Relaxed surfaces of WHf7Zr8O32 (I-42m)

Miller indices refer to the conventional cell with roughly a = 10.2 Å, c = 10.4 Å. A slab's termination, or an adsorbate's site, needn't be the most stable one. Unless it was free, the lattice is the bulk crystal's, which may come from another functional.

A (112) slab (21 Hf, 96 O, 3 W and 24 Zr atoms, net moment 6 μB), relaxed in r2SCAN with the first 64 atoms held:
144
Lattice="8.8511 0 0 0 14.3399 0 0 0 28.2677" pbc="T T F"
O 3.216 1.817 11.704
O 7.664 1.824 11.694
O 7.683 5.329 11.668
O 3.235 5.353 11.718
O 3.235 8.987 11.718
O 7.683 9.011 11.668
O 3.216 12.523 11.704
O 7.664 12.516 11.694
O 0.553 0 12.316
O 4.929 0 12.332
O 0.594 3.573 12.331
O 0.517 7.17 12.29
O 4.962 7.17 12.316
O 0.594 10.767 12.331
O 5.041 3.572 12.36
O 5.041 10.768 12.36
Hf 2.626 3.585 12.539
Hf 2.608 7.17 12.534
Hf 2.626 10.755 12.539
Hf 2.636 0 12.555
Zr 8.503 1.78 13.589
Zr 8.492 5.379 13.584
Zr 8.492 8.961 13.584
Zr 8.503 12.56 13.589
O 1.721 1.734 13.812
O 6.137 1.731 13.804
O 1.7 5.436 13.797
O 6.137 5.395 13.803
O 1.7 8.904 13.797
O 6.137 8.945 13.803
O 1.721 12.606 13.812
O 6.137 12.609 13.804
O 3.459 3.597 14.404
O 7.851 3.572 14.393
O 3.485 7.17 14.439
O 3.459 10.743 14.404
O 7.851 10.768 14.393
O 3.521 0 14.464
O 7.912 0 14.491
O 7.917 7.17 14.455
W 5.53 0 14.641
Hf 5.534 3.567 14.636
Hf 5.53 7.17 14.641
Hf 5.534 10.772 14.636
Zr 2.566 1.791 15.701
Zr 2.558 5.39 15.692
Zr 2.558 8.95 15.692
Zr 2.566 12.549 15.701
O 0.192 1.817 15.922
O 4.639 1.841 15.872
O 4.621 5.346 15.898
O 0.172 5.353 15.908
O 0.172 8.987 15.908
O 4.621 8.994 15.898
O 0.192 12.523 15.922
O 4.639 12.499 15.872
O 1.919 0 16.52
O 6.326 0 16.494
O 6.402 3.597 16.535
O 1.886 7.17 16.536
O 6.361 7.17 16.52
O 6.402 10.743 16.535
O 1.998 3.598 16.564
O 1.998 10.742 16.564
O 5.853 1.787 7.435
O 5.856 5.385 7.443
O 5.856 8.954 7.443
O 5.853 12.553 7.435
O 3.338 0 8.229
O 3.337 7.17 8.241
Hf 5.374 0 8.268
O 3.374 3.6 8.254
Hf 5.402 3.583 8.251
Hf 5.39 7.17 8.282
O 3.374 10.74 8.254
Hf 5.402 10.757 8.251
O 0.377 1.782 9.528
Zr 2.672 1.795 9.471
O 0.382 5.424 9.539
Zr 2.675 5.391 9.467
O 0.382 8.915 9.539
Zr 2.675 8.948 9.467
Zr 2.672 12.545 9.471
O 0.377 12.558 9.528
O 4.687 1.771 9.686
O 4.695 5.435 9.697
O 4.695 8.905 9.697
O 4.687 12.568 9.686
O 6.62 0 10.012
O 6.623 3.586 9.959
O 6.675 7.17 10.02
O 6.623 10.754 9.959
O 2.006 3.596 10.326
O 2.006 10.744 10.326
O 2.064 0 10.381
Hf 8.655 0 10.431
Hf 8.649 3.602 10.45
O 2.041 7.17 10.408
W 8.641 7.17 10.442
Hf 8.649 10.737 10.45
Zr 5.629 1.778 11.47
Zr 5.634 5.377 11.475
Zr 5.634 8.963 11.475
Zr 5.629 12.562 11.47
Hf 8.391 0 16.761
Hf 8.406 3.584 16.769
Hf 8.397 7.17 16.763
Hf 8.406 10.756 16.769
Zr 5.388 1.79 17.781
O 3.12 5.425 17.846
Zr 5.381 5.395 17.798
O 3.12 8.915 17.846
Zr 5.381 8.944 17.798
Zr 5.388 12.55 17.781
O 3.136 1.775 17.851
O 3.136 12.565 17.851
O 7.412 1.749 18.231
O 7.41 5.406 18.249
O 7.41 8.934 18.249
O 7.412 12.591 18.231
O 0.507 0 18.54
O 0.49 3.576 18.54
O 0.479 7.17 18.548
O 0.49 10.763 18.54
Hf 2.504 0 18.741
O 4.787 0 18.712
Hf 2.508 3.596 18.714
O 4.751 3.594 18.692
W 2.473 7.17 18.682
O 4.758 7.17 18.712
Hf 2.508 10.744 18.714
O 4.751 10.746 18.692
O 1.871 5.425 19.92
O 1.871 8.915 19.92
O 1.879 1.807 19.975
Zr 8.685 1.795 19.986
Zr 8.672 5.397 19.981
Zr 8.672 8.943 19.981
O 1.879 12.533 19.975
Zr 8.685 12.545 19.986
O 8.23 0 20.827
O 8.219 3.59 20.816
O 8.194 7.17 20.835
O 8.219 10.75 20.816

A (100) slab (21 Hf, 96 O, 3 W and 24 Zr atoms, net moment 2 μB), relaxed in r2SCAN with the first 88 atoms held:
144
Lattice="10.1398 0 0 0 10.3797 0 0 0 32.8319" pbc="T T F"
O 1.259 1.022 12.588
O 6.325 1.035 12.601
O 3.78 1.551 12.636
O 1.318 3.628 12.646
O 6.372 3.671 12.648
O 3.846 4.155 12.57
O 8.898 4.168 12.605
O 1.242 6.212 12.605
O 6.294 6.224 12.57
O 3.768 6.709 12.648
O 8.822 6.752 12.646
O 6.36 8.829 12.636
O 3.815 9.345 12.601
O 8.881 9.357 12.588
O 8.84 1.562 12.664
O 1.3 8.818 12.664
Hf 7.617 0.006 13.893
Zr 0.008 2.596 13.891
Zr 5.078 2.594 13.871
Hf 2.547 5.184 13.869
Hf 7.592 5.196 13.869
Zr 5.062 7.786 13.871
Zr 10.132 7.783 13.891
Hf 2.523 10.373 13.893
O 1.302 1.519 15.114
O 6.388 1.562 15.116
O 3.77 3.628 15.098
O 8.85 3.639 15.126
O 1.29 6.741 15.126
O 6.369 6.752 15.098
O 3.752 8.818 15.116
O 8.838 8.861 15.114
O 3.828 1.022 15.157
O 8.916 1.034 15.192
O 1.255 4.155 15.161
O 6.329 4.168 15.174
O 3.811 6.212 15.174
O 8.885 6.225 15.161
O 1.224 9.345 15.192
O 6.311 9.357 15.157
W 0 0 16.416
Hf 5.07 0 16.416
Zr 2.525 2.596 16.408
Zr 7.615 2.596 16.424
Hf 0 5.19 16.416
Hf 5.07 5.19 16.416
Zr 2.525 7.783 16.424
Zr 7.615 7.783 16.408
O 1.224 1.034 17.64
O 8.916 9.345 17.64
O 6.311 1.022 17.675
O 8.838 1.519 17.718
O 3.752 1.562 17.715
O 1.29 3.639 17.706
O 6.369 3.628 17.734
O 3.811 4.168 17.657
O 8.885 4.155 17.671
O 1.255 6.225 17.671
O 6.329 6.212 17.657
O 8.85 6.741 17.706
O 3.77 6.752 17.734
O 6.388 8.818 17.715
O 1.302 8.861 17.718
O 3.828 9.357 17.675
Hf 2.523 0.006 18.939
Zr 10.132 2.596 18.941
Zr 0.008 7.783 18.941
Hf 7.617 10.373 18.939
Zr 5.062 2.594 18.961
Hf 2.547 5.196 18.963
Hf 7.592 5.184 18.963
Zr 5.078 7.786 18.961
O 3.815 1.035 20.231
O 8.881 1.022 20.244
O 1.3 1.562 20.168
O 6.36 1.551 20.196
O 8.822 3.628 20.186
O 3.768 3.671 20.184
O 1.242 4.168 20.227
O 8.898 6.212 20.227
O 6.372 6.709 20.184
O 1.318 6.752 20.186
O 3.78 8.829 20.196
O 8.84 8.818 20.168
O 6.325 9.345 20.231
O 1.259 9.357 20.244
O 6.294 4.155 20.262
O 3.846 6.224 20.262
O 1.419 1.369 7.868
O 8.721 9.01 7.868
Zr 0.313 2.538 9.146
Zr 9.827 7.842 9.146
Hf 2.442 0.219 9.182
Hf 7.698 10.16 9.182
O 9.174 1.013 9.881
O 0.966 9.367 9.881
O 6.635 1.375 10.036
O 1.366 4 10.029
O 8.774 6.38 10.029
O 3.505 9.005 10.036
O 3.891 1.223 10.078
O 8.923 3.608 10.087
O 4.45 3.862 10.144
O 5.69 6.518 10.144
O 1.216 6.772 10.087
O 6.249 9.157 10.078
O 1.444 1.482 10.377
O 8.696 8.897 10.377
Hf 0 5.19 11.241
W 5.07 5.19 11.161
Hf 5.07 0 11.277
Zr 2.851 2.85 11.285
Zr 7.289 7.529 11.285
Zr 7.607 2.608 11.355
Zr 2.532 7.771 11.355
Hf 0 0 11.492
Hf 0 0 21.34
Zr 2.532 2.608 21.477
Zr 7.289 2.85 21.547
Zr 2.851 7.529 21.547
Zr 7.607 7.771 21.477
Hf 5.07 0 21.555
Hf 0 5.19 21.591
W 5.07 5.19 21.671
O 8.696 1.482 22.455
O 1.444 8.897 22.455
O 1.216 3.608 22.745
O 5.69 3.862 22.688
O 4.45 6.518 22.688
O 8.923 6.772 22.745
O 6.249 1.223 22.754
O 3.505 1.375 22.796
O 8.774 4 22.803
O 1.366 6.38 22.803
O 6.635 9.005 22.796
O 3.891 9.157 22.754
O 0.966 1.013 22.951
O 9.174 9.367 22.951
Hf 7.698 0.219 23.65
Hf 2.442 10.16 23.65
Zr 9.827 2.538 23.686
Zr 0.313 7.842 23.686
O 8.721 1.369 24.964
O 1.419 9.01 24.964

A (001) slab (14 Hf, 64 O, 2 W and 16 Zr atoms, net moment 4 μB), relaxed in r2SCAN with the first 32 atoms held:
96
Lattice="10.1398 0 0 0 10.1398 0 0 0 24.8956" pbc="T T F"
Zr 7.615 0.008 11.131
Zr 5.062 2.545 11.128
Zr 10.132 2.525 11.131
Zr 2.545 5.062 11.128
Zr 7.595 5.078 11.128
Zr 0.008 7.615 11.131
Zr 5.078 7.595 11.128
Zr 2.525 10.132 11.131
O 1.29 1.29 12.174
O 6.369 1.318 12.163
O 3.768 3.768 12.206
O 8.822 3.77 12.163
O 1.318 6.369 12.163
O 6.372 6.372 12.206
O 3.77 8.822 12.163
O 8.85 8.85 12.174
O 3.811 1.242 12.702
O 8.885 1.255 12.69
O 1.242 3.811 12.702
O 6.294 3.846 12.69
O 3.846 6.294 12.69
O 8.898 6.329 12.702
O 1.255 8.885 12.69
O 6.329 8.898 12.702
Hf 0 0 13.725
Hf 5.07 0 13.725
Hf 2.547 2.547 13.731
Hf 7.592 2.547 13.718
Hf 0 5.07 13.725
W 5.07 5.07 13.725
Hf 2.547 7.592 13.718
Hf 7.592 7.592 13.731
O 4.274 0.805 7.503
O 1.723 3.329 7.5
O 6.348 3.791 7.528
O 9.335 5.866 7.503
O 3.811 6.328 7.531
O 6.811 8.417 7.5
O 8.919 1.22 7.619
O 1.261 8.879 7.621
Hf 3.013 2.029 8.402
Hf 0.494 4.576 8.411
Hf 5.041 5.098 8.449
Hf 8.111 7.127 8.402
Hf 5.564 9.646 8.411
W 10.103 0.037 8.481
Hf 7.554 2.586 8.497
Hf 2.51 7.629 8.475
O 1.519 0.938 9.29
O 6.572 1.021 9.332
O 4.053 3.543 9.321
O 9.118 3.568 9.331
O 1.533 6.052 9.33
O 6.597 6.087 9.32
O 4.088 8.607 9.33
O 9.202 8.621 9.29
O 9.144 0.996 10.174
O 3.896 1.162 10.174
O 6.622 3.518 10.187
O 1.397 3.648 10.168
O 4.111 6.029 10.196
O 8.977 6.244 10.174
O 1.627 8.513 10.234
O 6.492 8.742 10.168
O 9.17 3.52 14.645
O 1.517 1.022 14.66
O 6.486 1.106 14.673
O 4.015 3.681 14.688
O 6.569 6.016 14.667
O 1.369 6.212 14.668
O 4.042 8.654 14.664
O 9.004 8.733 14.672
O 3.982 6.144 15.4
O 4.04 1.05 15.483
O 9.129 1.007 15.505
O 1.58 3.544 15.491
O 6.655 3.497 15.491
O 9.084 6.096 15.493
O 1.511 8.619 15.474
O 6.593 8.575 15.482
Zr 2.531 0.004 16.379
Zr 5.529 2.077 16.426
Zr 0.016 2.537 16.38
Zr 3.023 4.636 16.424
Zr 7.583 5.064 16.406
Zr 0.444 7.153 16.419
Zr 5.038 7.604 16.376
Zr 8.051 9.679 16.422
O 1.306 1.241 17.332
O 8.922 3.78 17.322
O 1.716 5.921 17.336
O 6.293 6.277 17.325
O 3.819 8.848 17.329
O 6.747 0.808 17.354
O 4.276 3.402 17.356
O 9.295 8.438 17.355

A (111) slab (28 Hf, 128 O, 4 W and 32 Zr atoms, net moment 8 μB), relaxed in r2SCAN with the first 96 atoms held:
192
Lattice="14.3399 0 0 7.1699 12.6153 0 0 0 25.685" pbc="T T F"
O 14.34 0.062 10.45
O 3.597 0.004 10.514
O 7.17 0.038 10.486
O 10.743 0.004 10.514
O 10.767 6.339 10.473
O 14.34 6.325 10.515
O 17.913 6.339 10.473
O 7.17 6.3 10.551
O 5.439 3.614 10.799
O 8.901 3.614 10.799
O 12.565 3.614 10.799
O 16.115 3.614 10.799
O 8.987 9.925 10.816
O 12.523 9.939 10.796
O 16.157 9.939 10.796
O 19.693 9.925 10.816
Zr 1.791 1.32 11.377
Zr 5.39 1.311 11.386
Zr 8.95 1.311 11.386
Zr 12.549 1.32 11.377
Hf 3.602 4.46 11.384
W 7.17 4.465 11.387
Hf 10.737 4.46 11.384
Hf 14.34 4.465 11.387
Zr 5.379 7.613 11.399
Zr 8.961 7.613 11.399
Zr 12.56 7.617 11.388
Zr 16.119 7.617 11.388
Hf 7.17 10.788 11.377
Hf 10.755 10.773 11.387
Hf 14.34 10.768 11.405
Hf 17.925 10.773 11.387
O 3.598 2.195 11.927
O 10.742 2.195 11.927
O 7.17 2.169 12.039
O 14.34 2.153 12.007
O 10.768 8.436 12.023
O 17.912 8.436 12.023
O 7.17 8.496 11.955
O 14.34 8.532 11.959
O 5.329 5.715 12.251
O 9.011 5.715 12.251
O 12.516 5.741 12.269
O 16.164 5.741 12.269
O 8.904 12.065 12.264
O 12.606 12.05 12.286
O 16.074 12.05 12.286
O 19.776 12.065 12.264
O 7.17 4.333 13.399
O 14.34 4.308 13.436
O 10.743 10.609 13.423
O 17.937 10.609 13.423
O 3.573 4.274 13.463
O 10.767 4.274 13.463
O 7.17 10.596 13.465
O 14.34 10.57 13.501
O 1.817 1.593 13.746
O 12.523 1.593 13.746
O 5.395 7.884 13.749
O 8.945 7.884 13.749
O 12.609 7.884 13.749
O 16.071 7.884 13.749
O 5.353 1.58 13.766
O 8.987 1.58 13.766
Hf 3.585 2.428 14.337
Hf 7.17 2.443 14.326
Hf 10.755 2.428 14.337
Zr 5.379 5.59 14.327
Zr 8.961 5.59 14.327
Zr 12.56 5.581 14.335
Zr 16.119 5.581 14.335
Hf 7.17 8.735 14.337
Hf 10.772 8.73 14.333
W 14.34 8.735 14.337
Hf 17.907 8.73 14.333
Zr 8.95 11.887 14.337
Zr 12.549 11.883 14.348
Zr 16.131 11.883 14.348
Zr 19.73 11.887 14.337
Hf 14.34 2.423 14.355
O 7.17 0.151 14.905
O 14.34 0.187 14.909
O 10.768 6.465 14.876
O 17.912 6.465 14.876
O 3.572 0.091 14.972
O 10.768 0.091 14.972
O 7.17 6.423 14.956
O 14.34 6.439 14.989
O 5.436 3.72 15.214
O 8.904 3.72 15.214
O 12.606 3.705 15.235
O 16.074 3.705 15.235
O 8.994 10.011 15.218
O 12.499 9.985 15.2
O 16.181 9.985 15.2
O 19.686 10.011 15.218
O 3.549 2.131 7.587
O 10.791 2.131 7.587
O 14.34 2.062 7.572
O 7.17 2.163 7.639
O 10.764 8.425 7.616
O 14.34 8.424 7.565
O 17.916 8.425 7.616
O 7.17 8.456 7.579
O 5.369 5.638 7.814
O 8.971 5.638 7.814
O 12.521 5.624 7.831
O 16.158 5.624 7.831
O 12.56 11.96 7.809
O 16.12 11.96 7.809
O 8.909 11.933 7.889
O 19.77 11.933 7.889
Hf 7.17 0.249 8.439
Hf 3.567 0.26 8.447
Hf 10.773 0.26 8.447
W 14.34 0.348 8.446
Hf 10.745 6.572 8.43
Hf 14.34 6.577 8.439
Hf 17.935 6.572 8.43
Zr 5.41 3.345 8.527
Zr 8.93 3.345 8.527
Zr 12.504 3.344 8.522
Zr 16.176 3.344 8.522
Hf 7.17 6.587 8.462
Zr 12.543 9.642 8.512
Zr 16.137 9.642 8.512
Zr 8.94 9.666 8.522
Zr 19.74 9.666 8.522
O 14.34 4.173 9.052
O 7.17 4.268 9.111
O 10.755 10.526 9.057
O 14.34 10.495 9.12
O 17.924 10.526 9.057
O 3.61 4.16 9.157
O 10.73 4.16 9.157
O 7.17 10.445 9.197
O 1.793 1.45 9.332
O 5.344 1.468 9.348
O 8.996 1.468 9.348
O 12.547 1.45 9.332
O 12.593 7.777 9.349
O 16.087 7.777 9.349
O 5.426 7.77 9.359
O 8.914 7.77 9.359
O 14.34 8.631 16.322
O 3.587 2.27 16.364
O 7.17 2.257 16.37
O 10.753 2.27 16.364
O 14.34 2.301 16.389
O 7.17 8.569 16.359
O 10.763 8.557 16.381
O 17.917 8.557 16.381
O 5.356 5.872 16.588
O 8.984 5.872 16.588
O 12.52 5.872 16.63
O 16.16 5.872 16.63
O 8.898 12.171 16.602
O 12.556 12.165 16.599
O 16.123 12.165 16.599
O 19.782 12.171 16.602
Hf 3.559 0.358 17.156
Hf 7.17 0.404 17.189
Hf 10.781 0.358 17.156
W 14.34 0.47 17.155
Hf 7.17 6.69 17.178
Hf 10.733 6.706 17.182
Hf 14.34 6.744 17.186
Hf 17.947 6.706 17.182
Zr 5.378 3.45 17.297
Zr 8.962 3.45 17.297
Zr 12.558 3.496 17.298
Zr 16.122 3.496 17.298
Zr 8.939 9.776 17.302
Zr 12.558 9.787 17.286
Zr 16.122 9.787 17.286
Zr 19.741 9.776 17.302
O 3.597 4.421 17.922
O 10.743 4.421 17.922
O 7.17 4.463 17.888
O 14.34 4.477 17.909
O 7.17 10.685 17.918
O 10.74 10.785 17.872
O 14.34 10.761 17.91
O 17.94 10.785 17.872
O 1.718 1.572 18.075
O 5.383 1.583 18.127
O 8.956 1.583 18.127
O 12.622 1.572 18.075
O 5.386 7.885 18.131
O 8.953 7.885 18.131
O 12.631 7.935 18.13
O 16.049 7.935 18.13
